Relaxed structures from a DFT study of the gas-phase addition Mo((CH3)3CN)2(N(CH3)2)2 + H2 → MoH((CH3)3CNH)((CH3)3CN)(N(CH3)2)2

They can include metastable forms and fragments. Learned potentials proposed many of the starting structures.

A free molecule (12 C, 32 H, 1 Mo and 4 N atoms, singlet), relaxed in ωB97X-D3(BJ):
49
pbc="F F F"
Mo 0.213 -0.665 0.419
C 2.001 3.264 0.298
H 2.974 2.756 0.202
H 1.871 3.567 1.35
H 2.024 4.178 -0.316
C 0.863 2.331 -0.142
C 1.093 1.911 -1.6
H 1.15 2.796 -2.253
H 2.036 1.348 -1.688
H 0.275 1.27 -1.956
C -0.484 3.057 -0.012
H -0.647 3.381 1.028
H -1.299 2.374 -0.289
H -0.53 3.944 -0.664
N 0.893 1.147 0.726
H 1.195 1.382 1.661
C -2.834 0.423 -2.124
H -3.899 0.409 -2.404
H -2.249 0.015 -2.963
H -2.529 1.468 -1.97
C -2.602 -0.409 -0.853
C -3.384 0.178 0.329
H -3.076 1.217 0.522
H -4.466 0.167 0.123
H -3.193 -0.412 1.238
C -3.015 -1.868 -1.092
H -4.088 -1.934 -1.332
H -2.441 -2.3 -1.927
H -2.814 -2.469 -0.192
N -1.184 -0.38 -0.563
C 1.043 -1.893 -2.194
H 1.8 -1.305 -2.748
H 0.049 -1.519 -2.462
H 1.132 -2.945 -2.523
N 1.247 -1.799 -0.756
C 2.532 -2.366 -0.368
H 3.378 -1.75 -0.727
H 2.599 -2.462 0.721
H 2.642 -3.374 -0.809
C 2.339 -0.656 2.559
H 2.954 -1.47 2.988
H 2.87 -0.253 1.686
H 2.291 0.145 3.326
N 1.014 -1.142 2.2
C 0.422 -1.815 3.34
H -0.567 -2.215 3.082
H 1.059 -2.655 3.681
H 0.303 -1.129 4.202
H -0.96 -1.546 1.244
